Relaxed structures from a DFT study of these cases:
- an O vacancy with added F near the interface of Al2O3 on Si(001)
- an O vacancy near the interface of Al2O3 on Si(001)

They can include metastable forms and reference structures, such as a clean host or a free molecule. Learned potentials proposed many of the starting structures, and made any amorphous part.

A periodic cell (Al54FH4O92Si104, charge +1), relaxed in HSE06:
255
Lattice="10.8885 0 0 0 10.8885 0 0.0498 0.3116 31.9149" pbc="T T T"
O 1.419 4.211 0.09
O 3.999 7.068 0.141
Si 5.085 5.908 0.546
Si 5.985 10.414 0.506
Si 8.358 2.57 0.555
Si 0.217 5.278 0.55
Si 10.681 0.446 0.689
Si 2.533 3.164 0.742
Si 3.012 8.23 0.743
Si 7.711 8.75 0.673
Si 6.849 1.323 1.848
Si 1.358 6.939 1.839
Si 9.537 4.154 1.894
Si 6.774 6.961 1.866
Si 9.476 9.692 1.897
Si 1.399 1.536 2.002
Si 4.09 4.323 2.001
Si 4.287 9.663 2.012
Si 5.495 2.815 3.169
Si 8.174 5.574 3.183
Si 0.006 8.299 3.192
Si 2.816 0.133 3.254
Si 10.862 2.846 3.349
Si 2.689 5.639 3.334
Si 8.183 0.123 3.362
Si 5.513 8.255 3.392
Si 4.131 1.514 4.617
Si 6.831 4.195 4.563
Si 9.53 6.939 4.58
Si 1.393 9.653 4.57
Si 9.536 1.485 4.705
Si 1.359 4.229 4.665
Si 4.082 6.942 4.695
Si 6.856 9.625 4.722
Si 0.045 0.106 5.979
Si 5.459 0.131 6.009
Si 2.744 2.85 5.985
Si 8.165 2.871 6.002
Si 5.467 5.538 5.965
Si 10.883 5.594 5.991
Si 2.721 8.318 6
Si 8.217 8.261 6.031
Si 4.109 4.202 7.338
Si 1.386 1.474 7.351
Si 6.818 1.495 7.366
Si 9.535 4.223 7.362
Si 1.374 6.946 7.356
Si 6.823 6.893 7.356
Si 9.582 9.645 7.354
Si 4.084 9.655 7.372
Si 2.724 0.117 8.735
Si 8.201 0.118 8.695
Si 10.894 2.834 8.706
Si 5.451 2.856 8.712
Si 2.753 5.567 8.688
Si 8.183 5.561 8.739
Si 0.032 8.303 8.724
Si 5.454 8.264 8.709
Si 1.382 4.211 10.037
Si 6.839 9.635 10.045
Si 4.095 1.489 10.055
Si 9.528 1.474 10.096
Si 6.825 4.187 10.089
Si 4.114 6.884 10.096
Si 9.55 6.958 10.066
Si 1.36 9.649 10.117
Si 5.496 0.144 11.37
Si 2.723 2.839 11.397
Si 0.022 5.582 11.382
Si 2.736 8.252 11.425
Si 8.187 8.293 11.443
Si 8.143 2.813 11.471
Si 5.511 5.539 11.482
Si 10.858 10.999 11.487
Si 9.515 4.259 12.72
Si 4.154 9.65 12.666
Si 1.343 1.522 12.778
Si 4.15 4.096 12.772
Si 1.364 6.896 12.795
Si 6.9 6.915 12.85
Si 6.792 1.428 12.871
Si 9.46 9.658 12.887
Si 2.816 5.495 14.035
Si 2.774 10.98 13.978
Si 10.825 2.934 14.081
Si 5.538 8.391 14.07
Si 8.261 5.53 14.248
Si 10.828 8.23 14.157
Si 5.397 2.711 14.271
Si 8.08 10.999 14.35
Si 4.192 6.954 15.256
Si 1.357 9.702 15.29
Si 1.444 4.174 15.392
Si 9.477 1.637 15.537
Si 6.793 4.14 15.536
Si 3.988 1.24 15.627
Si 9.604 6.909 15.709
Si 6.699 9.582 15.785
Si 0.42 0.584 16.451
Si 2.707 8.246 16.466
Si 2.129 2.243 16.59
Si 5.686 5.849 16.66
Si 0.607 5.873 16.756
Si 8.027 2.808 17.059
O 1.677 7.121 17.108
Si 7.967 8.026 17.062
Si 4.873 10.482 17.207
O 6.871 6.798 17.349
F 7.09 1.424 17.575
O 3.755 9.119 17.629
H 4.851 5.316 17.753
H 0.112 0.217 17.862
O 2.195 2.358 18.25
O 0.531 5.126 18.206
O 8.514 8.71 18.41
O 8.302 3.428 18.485
O 5.136 0.26 18.737
Al 1.627 0.873 19.311
Al 1.071 3.639 19.26
O 1.648 10.028 19.267
Al 6.972 0.838 19.422
O 5.398 7.705 19.445
Al 3.73 8.394 19.4
O 8.74 0.599 19.601
O 2.511 4.666 19.638
O 0.324 2.05 19.655
O 5.445 4.746 19.813
Al 1.192 6.055 19.76
O 2.287 7.512 19.845
O 7.919 5.666 19.872
Al 6.252 6.241 19.904
Al 8.645 9.616 19.942
O 10.747 7.221 20.143
Al 7.598 3.816 20.158
O 6.549 2.295 20.272
Al 0.894 8.803 20.336
O 6.887 10.125 20.311
Al 4.413 0.207 20.488
O 2.892 1.084 20.541
O 0.247 4.689 20.541
Al 9.808 1.601 20.612
Al 3.941 4.457 20.584
Al 9.155 6.636 20.721
O 4.265 9.394 20.742
O 10.222 9.673 20.742
Al 6.001 8.673 21.003
O 9.049 3.126 21.142
O 8.146 8.128 21.101
O 4.155 3.064 21.637
O 6.032 6.793 21.644
O 5.246 0.744 21.938
O 10.626 0.944 22.018
O 6.937 4.087 22.027
O 3.426 5.543 21.985
Al 2.803 1.976 22.071
Al 5.863 2.513 22.068
Al 10.493 4.435 22.149
O 1.404 9.216 22.091
O 9.106 5.676 22.237
O 1.528 3.189 22.344
Al 10.659 10.05 22.491
Al 4.676 6.519 22.713
O 6.238 9.166 22.754
O 7.379 1.69 22.878
Al 8.356 3.127 22.939
Al 8.227 8.47 22.896
Al 6.691 10.948 22.92
Al 2.205 4.694 22.971
O 0.747 5.647 23.033
Al 7.289 5.564 23.111
O 10.021 8.329 23.169
O 8.383 10.245 23.227
O 2.169 0.944 23.323
O 3.995 7.986 23.282
O 10.092 3.167 23.424
Al 2.447 8.802 23.412
Al 0.424 1.79 23.524
O 5.534 5.576 23.893
O 7.664 7.155 23.933
O 5.328 2.757 23.96
Al 0.04 7.019 23.95
O 10.76 10.853 24.222
O 7.989 4.342 24.298
Al 5 9.209 24.284
O 3.024 4.161 24.409
O 5.769 10.855 24.509
O 1.482 7.881 24.575
Al 4.786 4.239 24.681
O 3.232 9.819 24.681
Al 9.152 10.498 24.826
Al 2.182 0.476 25.085
Al 5.114 1.455 25.09
O 1.071 2.077 25.293
O 10.283 6.154 25.344
Al 8.902 5.061 25.59
Al 7.412 7.687 25.641
O 5.723 8.297 25.636
O 3.48 1.61 25.675
O 8.565 9.054 25.659
Al 2.354 3.181 25.841
O 8.556 0.604 26.177
Al 2.008 8.447 26.214
O 7.743 6.099 26.422
O 1.473 10.238 26.433
O 4.525 4.375 26.457
O 1.875 4.918 26.55
O 5.906 2.041 26.564
O 9.895 4.226 26.808
O 3.486 7.454 26.752
Al 0.3 5.746 26.916
Al 3.417 5.718 27.056
Al 7.375 1.379 27.188
O 0.812 7.523 27.176
Al 8.245 9.77 27.331
Al 5.212 8.123 27.413
O 7.283 8.289 27.636
O 2.782 2.907 27.721
Al 4.756 2.886 27.677
Al 0.441 10.865 27.753
O 9.955 9.732 27.91
Al 9.7 2.988 28.003
O 7.99 2.654 28.18
Al 7.641 6.589 28.154
O 7.074 10.889 28.213
O 10.642 1.526 28.335
O 5.686 6.559 28.259
O 4.717 9.436 28.373
O 9.459 6.887 28.519
Al 10.646 8.147 28.464
O 0.538 5.229 28.673
O 4.462 1.367 28.772
Al 1.937 4.206 28.845
O 3.346 5.292 28.829
Al 2.735 1.559 28.945
O 5.631 3.798 28.948
O 1.827 10.96 28.942
Al 5.478 10.759 29.127
O 7.987 5.231 29.283
Al 5.027 5.418 29.416
Al 7.31 3.646 29.533
Al 9.838 5.416 29.621
O 9.929 3.52 29.687
O 1.674 2.714 29.871
O 0.559 8.635 29.851
Al 10.883 2.088 30.181
Al 1.413 9.963 30.386
O 5.706 10.905 30.849
O 0.416 0.457 31.046
O 5.516 5.568 31.041
O 7.543 3.17 31.157
O 10.31 6.009 31.174
H 8.185 8.674 31.21
O 2.593 9.588 31.531
H 3.378 2.83 31.578
O 9.78 1.987 31.893

A periodic cell (Al54FH4O92Si104, net moment 1 μB), relaxed in HSE06:
255
Lattice="10.8885 0 0 0 10.8885 0 0.0498 0.3116 31.9149" pbc="T T T"
O 1.424 4.236 0.081
O 4.015 7.096 0.127
Si 0.218 5.295 0.541
Si 5.092 5.929 0.535
Si 5.995 10.431 0.506
Si 8.364 2.585 0.553
Si 10.688 0.461 0.685
Si 2.541 3.19 0.723
Si 3.021 8.253 0.73
Si 7.725 8.773 0.667
Si 6.859 1.344 1.845
Si 1.366 6.962 1.822
Si 9.545 4.173 1.889
Si 6.786 6.982 1.852
Si 9.487 9.714 1.895
Si 1.413 1.558 1.984
Si 4.098 4.348 1.988
Si 4.296 9.684 2.005
Si 2.832 0.164 3.244
Si 5.51 2.848 3.156
Si 8.189 5.602 3.172
Si 0.025 8.327 3.182
Si 10.88 2.87 3.336
Si 2.701 5.667 3.318
Si 8.199 0.151 3.355
Si 5.529 8.281 3.38
Si 4.148 1.551 4.602
Si 6.846 4.227 4.552
Si 1.375 4.259 4.65
Si 9.547 6.971 4.566
Si 1.41 9.684 4.559
Si 9.554 1.515 4.694
Si 4.095 6.971 4.681
Si 6.872 9.655 4.709
Si 0.066 0.14 5.968
Si 5.483 0.174 5.989
Si 2.765 2.889 5.969
Si 8.186 2.908 5.988
Si 0.014 5.63 5.974
Si 5.485 5.575 5.953
Si 8.238 8.298 6.016
Si 2.742 8.352 5.988
Si 1.409 1.513 7.334
Si 4.127 4.241 7.326
Si 9.556 4.263 7.344
Si 6.842 6.937 7.337
Si 1.391 6.981 7.342
Si 4.109 9.701 7.346
Si 9.602 9.683 7.341
Si 6.842 1.535 7.353
Si 2.754 0.158 8.711
Si 8.23 0.163 8.684
Si 0.034 2.879 8.685
Si 5.476 2.899 8.696
Si 2.775 5.61 8.677
Si 8.206 5.609 8.715
Si 0.053 8.342 8.71
Si 5.483 8.324 8.685
Si 4.124 1.526 10.035
Si 1.408 4.247 10.027
Si 6.868 9.685 10.036
Si 9.565 1.523 10.077
Si 6.846 4.245 10.064
Si 4.133 6.958 10.061
Si 9.566 7.002 10.051
Si 1.394 9.691 10.09
Si 5.525 0.193 11.363
Si 2.756 2.87 11.382
Si 8.176 2.874 11.433
Si 0.049 5.633 11.36
Si 5.533 5.629 11.433
Si 2.764 8.312 11.416
Si 8.215 8.344 11.438
Si 0.02 0.155 11.459
Si 4.175 4.192 12.698
Si 9.541 4.312 12.694
Si 4.182 9.705 12.67
Si 1.399 1.534 12.778
Si 6.831 1.505 12.834
Si 1.385 6.949 12.775
Si 6.9 6.984 12.842
Si 9.521 9.707 12.857
Si 10.862 2.968 14.026
Si 2.828 5.536 14
Si 2.841 11.021 14.035
Si 5.535 8.442 14.097
Si 5.454 2.868 14.179
Si 8.277 5.595 14.211
Si 10.883 8.293 14.16
Si 8.141 0.174 14.281
Si 4.162 6.981 15.253
Si 1.449 4.204 15.352
Si 1.461 9.678 15.355
Si 4.1 1.458 15.546
Si 9.539 1.676 15.486
Si 6.846 4.218 15.53
Si 9.593 6.964 15.672
Si 6.748 9.725 15.722
Si 0.485 0.611 16.389
Si 2.167 2.29 16.545
Si 5.702 5.92 16.642
Si 2.672 8.124 16.612
Si 0.507 5.809 16.745
Si 8.107 2.851 17.024
Si 7.966 8.13 17.011
O 1.557 7.02 17.14
Si 5.023 10.809 17.056
O 6.848 6.937 17.279
F 7.203 1.461 17.542
H 0.148 0.332 17.815
H 4.926 5.362 17.764
O 3.573 8.643 17.841
O 2.165 2.362 18.213
O 0.432 5.045 18.194
O 8.518 8.767 18.382
O 8.39 3.427 18.471
O 5.252 0.4 18.701
Al 1.044 3.621 19.235
Al 1.602 0.85 19.263
O 1.476 10.028 19.285
Al 7.003 0.856 19.39
Al 3.716 8.223 19.499
O 8.768 0.598 19.597
O 2.474 4.662 19.616
O 5.419 7.591 19.644
O 0.336 2.041 19.68
O 5.378 4.703 19.825
Al 1.136 6.037 19.753
O 7.908 5.606 19.874
Al 8.643 9.623 19.927
O 2.223 7.458 20.032
Al 7.679 3.77 20.144
Al 6.247 6.13 20.07
O 10.674 7.203 20.091
O 6.606 2.303 20.265
O 6.906 10.148 20.308
Al 4.443 0.212 20.394
Al 0.843 8.777 20.358
O 2.897 1.051 20.48
Al 9.828 1.577 20.625
Al 3.883 4.418 20.585
O 0.242 4.671 20.559
Al 9.116 6.619 20.71
O 4.283 9.408 20.682
O 10.158 9.621 20.813
Al 6.024 8.713 20.97
O 8.073 8.096 21.087
O 9.08 3.111 21.167
O 4.134 3.017 21.624
O 6.12 6.586 21.813
O 5.251 0.73 21.887
O 10.611 0.917 22.043
Al 2.8 1.899 22.039
Al 5.862 2.494 22.038
O 6.939 4.041 22.045
O 3.414 5.482 22.022
Al 10.444 4.42 22.144
O 1.369 9.198 22.116
O 9.087 5.676 22.236
O 1.525 3.115 22.367
Al 10.638 10.024 22.521
O 6.212 9.13 22.732
Al 4.661 6.45 22.769
O 7.369 1.66 22.89
Al 8.207 8.432 22.889
Al 6.669 10.924 22.898
Al 8.33 3.108 22.967
Al 2.175 4.634 22.984
O 0.722 5.594 23.049
Al 7.227 5.562 23.1
O 9.995 8.292 23.183
O 2.17 0.886 23.316
O 3.984 7.954 23.254
O 8.347 10.204 23.251
O 10.074 3.155 23.443
Al 2.426 8.752 23.405
Al 0.427 1.791 23.508
Al 10.906 6.978 23.944
O 5.299 2.722 23.961
O 5.491 5.554 24.002
O 7.656 7.139 23.96
O 10.743 10.813 24.244
O 7.962 4.338 24.305
Al 4.98 9.171 24.269
O 2.989 4.127 24.441
O 5.727 10.822 24.48
O 1.469 7.825 24.572
Al 4.755 4.187 24.708
O 3.2 9.748 24.706
Al 9.13 10.47 24.836
Al 2.151 0.432 25.074
Al 5.085 1.416 25.082
O 1.052 2.041 25.288
O 10.269 6.137 25.355
Al 8.878 5.055 25.588
Al 7.398 7.673 25.647
O 5.709 8.288 25.641
O 3.454 1.559 25.676
O 8.555 9.034 25.694
Al 2.335 3.131 25.85
O 8.54 0.586 26.185
Al 2.002 8.428 26.195
O 7.733 6.093 26.439
O 1.449 10.213 26.436
O 4.505 4.33 26.483
O 5.876 1.999 26.566
O 1.858 4.879 26.6
O 9.873 4.215 26.809
O 3.473 7.427 26.753
Al 0.282 5.736 26.918
Al 3.415 5.694 27.062
Al 7.355 1.358 27.188
O 0.802 7.511 27.178
Al 5.195 8.107 27.416
Al 8.23 9.75 27.352
O 2.765 2.866 27.717
Al 4.741 2.857 27.686
O 7.253 8.28 27.664
Al 0.42 10.856 27.745
O 9.942 9.722 27.937
Al 9.675 2.975 27.996
O 7.966 2.64 28.176
Al 7.623 6.583 28.163
O 7.059 10.876 28.225
O 10.623 1.518 28.329
O 5.661 6.535 28.254
O 4.699 9.417 28.384
O 9.438 6.889 28.534
Al 10.642 8.134 28.472
O 0.511 5.228 28.681
O 4.443 1.348 28.79
Al 1.911 4.195 28.798
O 3.332 5.266 28.834
O 1.803 10.949 28.939
Al 2.715 1.544 28.953
O 5.616 3.774 28.96
Al 5.462 10.742 29.133
O 7.969 5.222 29.286
Al 5.011 5.396 29.416
Al 7.3 3.634 29.533
Al 9.819 5.411 29.621
O 9.903 3.511 29.679
O 1.653 2.714 29.86
O 0.557 8.611 29.866
Al 10.867 2.086 30.172
Al 1.398 9.955 30.382
O 5.709 10.905 30.851
O 0.403 0.455 31.04
O 5.514 5.575 31.035
O 7.539 3.172 31.16
O 10.292 6.008 31.173
H 8.2 8.707 31.202
O 2.597 9.611 31.519
H 3.383 2.866 31.551
O 9.786 2.001 31.89

A periodic cell (Al54FH4O92Si104, net moment 1 μB), relaxed in HSE06:
255
Lattice="10.8885 0 0 0 10.8885 0 0.0498 0.3116 31.9149" pbc="T T T"
O 1.457 4.258 0.043
O 4.046 7.102 0.113
Si 0.241 5.302 0.528
Si 5.117 5.933 0.535
Si 6.014 10.436 0.502
Si 8.378 2.585 0.557
Si 7.748 8.78 0.647
Si 10.704 0.452 0.689
Si 2.567 3.204 0.694
Si 3.048 8.257 0.713
Si 6.88 1.342 1.844
Si 1.394 6.965 1.806
Si 6.819 6.987 1.836
Si 9.577 4.173 1.877
Si 9.507 9.707 1.887
Si 1.445 1.565 1.957
Si 4.119 4.349 1.976
Si 4.32 9.685 1.994
Si 5.535 2.853 3.142
Si 2.864 0.173 3.225
Si 8.224 5.607 3.155
Si 0.055 8.328 3.167
Si 8.228 0.149 3.344
Si 0.029 2.871 3.318
Si 2.728 5.671 3.303
Si 5.562 8.284 3.364
Si 6.879 4.231 4.528
Si 1.445 9.688 4.535
Si 4.183 1.554 4.587
Si 1.409 4.26 4.634
Si 9.583 6.972 4.551
Si 9.592 1.513 4.67
Si 4.13 6.971 4.659
Si 6.907 9.655 4.696
Si 0.105 0.142 5.943
Si 5.522 5.578 5.93
Si 5.525 0.18 5.97
Si 2.803 2.893 5.952
Si 8.223 2.908 5.953
Si 0.052 5.631 5.956
Si 8.278 8.301 5.999
Si 2.78 8.355 5.96
Si 1.45 1.511 7.308
Si 6.892 1.542 7.331
Si 4.17 4.245 7.306
Si 9.59 4.257 7.309
Si 6.88 6.937 7.314
Si 1.436 6.983 7.317
Si 4.154 9.701 7.313
Si 9.649 9.685 7.319
Si 0.069 2.878 8.648
Si 2.805 0.157 8.674
Si 8.284 0.169 8.66
Si 5.527 2.91 8.672
Si 2.821 5.616 8.657
Si 8.247 5.601 8.68
Si 0.103 8.345 8.684
Si 5.524 8.328 8.656
Si 4.176 1.527 9.992
Si 1.439 4.245 9.983
Si 6.892 4.257 10.048
Si 4.183 6.966 10.042
Si 9.612 6.989 10.004
Si 6.917 9.689 9.997
Si 9.623 1.525 10.06
Si 1.461 9.688 10.057
Si 5.579 0.201 11.322
Si 2.796 2.869 11.318
Si 0.093 5.631 11.323
Si 0.108 0.157 11.423
Si 8.225 2.879 11.407
Si 5.584 5.651 11.421
Si 2.819 8.315 11.406
Si 8.261 8.328 11.377
Si 4.189 4.201 12.629
Si 4.257 9.713 12.645
Si 9.592 4.316 12.667
Si 1.432 6.933 12.746
Si 1.5 1.527 12.754
Si 6.873 1.513 12.797
Si 6.956 7.017 12.836
Si 9.607 9.668 12.756
Si 2.958 0.14 14.042
Si 0.055 2.963 13.962
Si 2.872 5.528 13.98
Si 5.443 2.88 14.103
Si 0.039 8.274 14.116
Si 5.613 8.502 14.117
Si 8.224 11.005 14.14
Si 8.332 5.612 14.185
Si 4.21 7.002 15.214
Si 9.712 1.49 15.297
Si 1.492 4.186 15.341
Si 1.559 9.622 15.276
Si 6.796 4.278 15.411
Si 4.204 1.484 15.583
Si 9.635 6.975 15.665
Si 6.878 9.843 15.709
Si 0.625 0.528 16.323
Si 2.221 2.271 16.542
O 8.954 2.173 16.603
Si 5.727 5.96 16.609
Si 2.725 8.109 16.578
Si 0.549 5.803 16.728
Si 7.408 2.57 16.895
Si 7.997 8.167 17
Si 5.857 0.7 17.119
O 1.616 7 17.113
O 6.87 6.975 17.256
H 0.147 0.31 17.726
H 4.998 5.379 17.759
O 3.577 8.707 17.795
O 2.136 2.357 18.215
O 0.45 5.055 18.195
F 7.648 3.336 18.401
O 8.511 8.753 18.411
O 5.252 0.555 18.805
Al 1.049 3.614 19.223
Al 1.541 0.849 19.254
O 1.444 10.024 19.302
Al 3.655 8.294 19.451
O 8.706 0.608 19.64
Al 6.944 0.813 19.581
O 2.488 4.648 19.639
O 0.273 2.054 19.656
O 5.343 7.602 19.667
Al 1.124 6.032 19.755
O 5.46 4.651 19.936
O 7.866 5.558 19.881
O 2.196 7.47 20.01
Al 8.607 9.597 19.954
Al 6.228 6.183 20.065
O 10.651 7.181 20.112
Al 4.371 0.272 20.414
O 6.514 2.254 20.447
Al 7.354 3.821 20.355
Al 0.808 8.769 20.366
O 6.89 10.116 20.436
O 2.81 1.077 20.503
Al 9.772 1.615 20.631
Al 3.888 4.397 20.623
O 0.226 4.653 20.559
Al 9.09 6.582 20.713
O 4.226 9.453 20.663
O 10.124 9.611 20.826
Al 5.912 8.725 21.018
O 8.946 3.127 21.129
O 8.06 8.047 21.1
O 4.078 3.003 21.682
O 6.081 6.583 21.828
O 5.16 0.694 21.971
O 10.567 0.93 22.034
O 3.392 5.472 22.037
Al 2.721 1.899 22.065
Al 10.415 4.42 22.148
O 1.335 9.202 22.127
Al 5.767 2.443 22.185
O 6.845 4.033 22.154
O 9.042 5.651 22.247
O 1.464 3.122 22.393
Al 10.603 10.032 22.522
Al 4.626 6.449 22.791
O 6.141 9.107 22.775
Al 8.193 8.405 22.89
Al 6.62 10.891 22.937
O 7.314 1.641 22.98
Al 8.279 3.096 23
Al 2.142 4.632 22.998
O 0.688 5.596 23.058
Al 7.187 5.568 23.159
O 9.972 8.289 23.202
O 2.109 0.882 23.343
O 3.934 7.945 23.272
O 8.296 10.177 23.259
O 10.021 3.143 23.421
Al 2.385 8.758 23.421
Al 0.368 1.779 23.529
O 5.245 2.71 24.02
O 5.451 5.559 24.036
Al 10.879 6.977 23.964
O 7.63 7.138 23.985
O 10.681 10.835 24.24
O 7.936 4.335 24.343
Al 4.935 9.159 24.301
O 2.955 4.116 24.451
O 5.693 10.805 24.534
O 1.437 7.826 24.589
Al 4.71 4.192 24.746
O 3.162 9.749 24.726
Al 9.076 10.472 24.843
Al 2.108 0.438 25.1
Al 5.039 1.394 25.136
O 1.004 2.05 25.307
O 10.238 6.138 25.372
Al 8.851 5.059 25.621
O 3.405 1.556 25.716
Al 7.367 7.678 25.674
O 5.672 8.272 25.665
O 8.521 9.039 25.715
Al 2.283 3.145 25.875
O 8.509 0.594 26.196
Al 1.968 8.429 26.211
O 1.396 10.212 26.438
O 4.464 4.335 26.513
O 7.702 6.095 26.462
O 5.84 2.003 26.598
O 1.827 4.9 26.577
O 9.852 4.216 26.83
O 3.437 7.43 26.78
Al 0.26 5.736 26.934
Al 3.366 5.696 27.089
Al 7.328 1.365 27.204
O 0.77 7.513 27.192
Al 5.159 8.104 27.439
Al 8.2 9.752 27.373
O 2.716 2.885 27.748
Al 4.703 2.863 27.714
O 7.227 8.281 27.684
Al 0.383 10.852 27.761
Al 9.653 2.974 28.015
O 9.908 9.719 27.962
O 7.942 2.645 28.192
Al 7.597 6.585 28.186
O 7.031 10.88 28.235
O 10.593 1.513 28.348
O 5.634 6.538 28.275
O 4.67 9.424 28.395
O 9.416 6.884 28.545
Al 10.616 8.131 28.491
O 0.499 5.225 28.694
O 4.405 1.351 28.803
Al 1.886 4.19 28.883
O 3.302 5.268 28.865
O 1.78 10.938 28.933
Al 2.678 1.538 28.964
O 5.589 3.774 28.978
Al 5.435 10.749 29.143
O 7.949 5.22 29.301
Al 4.988 5.397 29.433
Al 7.273 3.637 29.551
Al 9.8 5.408 29.632
O 9.893 3.512 29.693
O 1.627 2.692 29.901
O 0.546 8.599 29.877
Al 10.836 2.072 30.193
Al 1.394 9.942 30.383
O 5.71 10.921 30.851
O 0.397 0.433 31.041
O 5.531 5.566 31.038
O 7.542 3.167 31.169
O 10.295 6.015 31.173
H 8.222 8.719 31.179
H 3.421 2.895 31.52
O 2.619 9.606 31.495
O 9.795 1.992 31.888
